Relaxed surfaces of GaK3As2 (Ibam)

Miller indices refer to the conventional cell with roughly a = 7.4 Å, b = 14.2 Å, c = 6.7 Å. A slab's termination, or an adsorbate's site, needn't be the most stable one. Unless it was free, the lattice is the bulk crystal's, which may come from another functional.

A (100) slab (12 As, 6 Ga and 18 K atoms), relaxed in r2SCAN+rVV10 with the first 16 atoms held:
36
Lattice="6.5961 0 0 0 13.9361 0 0 0 26.943" pbc="T T F"
K 1.649 0 11.574
K 4.947 0 11.574
Ga 1.649 6.968 11.574
Ga 4.947 6.968 11.574
As 0 5.642 12.958
As 3.298 8.294 12.958
K 3.298 4.495 13.176
K 0 9.441 13.176
K 0 2.473 13.767
K 3.298 11.463 13.767
As 3.298 1.326 13.985
As 0 12.61 13.985
Ga 1.649 0 15.369
Ga 4.947 0 15.369
K 1.649 6.968 15.369
K 4.947 6.968 15.369
K 4.947 6.968 7.732
Ga 1.649 0 8.452
K 3.606 2.632 8.675
K 6.288 11.304 8.675
As 0.175 1.62 8.924
As 3.124 12.316 8.924
K 0.214 4.651 9.905
K 3.084 9.285 9.905
As 3.327 5.676 10.141
As 6.567 8.26 10.141
As 6.567 1.292 16.802
As 3.327 12.645 16.802
K 3.084 2.317 17.038
K 0.214 11.619 17.038
As 3.124 5.348 18.019
As 0.175 8.588 18.019
K 6.288 4.336 18.268
K 3.606 9.6 18.268
Ga 1.649 6.968 18.491
K 4.947 0 19.211

A (100) slab (12 As, 6 Ga and 18 K atoms), relaxed in r2SCAN+rVV10:
36
Lattice="6.5961 0 0 0 13.9361 0 0 0 26.3513" pbc="T T F"
K 0 5.074 7.086
K 3.298 8.862 7.086
As 3.298 5.687 7.825
As 0 8.249 7.825
Ga 1.649 6.968 9.239
Ga 4.947 6.968 9.239
K 1.649 0 9.254
K 4.947 0 9.254
As 0 5.599 10.621
As 3.298 8.337 10.621
K 3.298 4.434 10.696
K 0 9.502 10.696
As 3.298 1.219 11.699
K 0 2.581 11.733
K 3.298 11.355 11.733
As 0 12.717 11.699
Ga 1.649 0 13.176
Ga 4.947 0 13.176
K 1.649 6.968 13.176
K 4.947 6.968 13.176
K 3.298 2.581 14.618
K 0 11.355 14.618
As 0 1.219 14.652
As 3.298 12.717 14.652
K 0 4.434 15.655
As 3.298 5.599 15.73
As 0 8.337 15.73
K 3.298 9.502 15.655
K 1.649 0 17.097
K 4.947 0 17.097
Ga 1.649 6.968 17.112
Ga 4.947 6.968 17.112
As 0 5.687 18.526
As 3.298 8.249 18.526
K 3.298 5.074 19.265
K 0 8.862 19.265

A (100) slab (20 As, 10 Ga and 30 K atoms), relaxed in r2SCAN+rVV10 with the first 24 atoms held:
60
Lattice="6.5961 0 0 0 13.9361 0 0 0 34.5316" pbc="T T F"
K 0 2.473 13.767
K 3.298 11.463 13.767
As 3.298 1.326 13.985
As 0 12.61 13.985
Ga 1.649 0 15.369
Ga 4.947 0 15.369
K 1.649 6.968 15.369
K 4.947 6.968 15.369
As 0 1.326 16.752
As 3.298 12.61 16.752
K 3.298 2.473 16.97
K 0 11.463 16.97
K 0 4.495 17.562
K 3.298 9.441 17.562
As 3.298 5.642 17.78
As 0 8.294 17.78
K 1.649 0 19.163
K 4.947 0 19.163
Ga 1.649 6.968 19.163
Ga 4.947 6.968 19.163
As 0 5.642 20.546
As 3.298 8.294 20.546
K 3.298 4.495 20.764
K 0 9.441 20.764
K 4.947 6.968 7.559
Ga 1.649 0 8.437
K 3.583 2.675 8.488
K 6.312 11.261 8.488
As 0.19 1.642 8.85
As 3.108 12.294 8.85
K 0.205 4.664 9.794
K 3.093 9.272 9.794
As 3.318 5.702 9.963
As 6.576 8.235 9.963
K 4.947 0 11.207
Ga 4.947 6.968 11.402
Ga 1.649 6.968 11.455
K 1.649 0 11.622
As 0 5.673 12.846
As 3.298 8.263 12.846
K 3.317 4.447 12.921
K 6.577 9.489 12.921
K 6.577 2.521 21.611
K 3.317 11.415 21.611
As 3.298 1.295 21.686
As 0 12.641 21.686
K 1.649 6.968 22.909
Ga 1.649 0 23.076
Ga 4.947 0 23.13
K 4.947 6.968 23.325
As 6.576 1.266 24.569
As 3.318 12.67 24.569
K 3.093 2.304 24.737
K 0.205 11.632 24.737
As 3.108 5.326 25.681
As 0.19 8.61 25.681
K 6.312 4.293 26.044
K 3.583 9.643 26.044
Ga 1.649 6.968 26.095
K 4.947 0 26.973
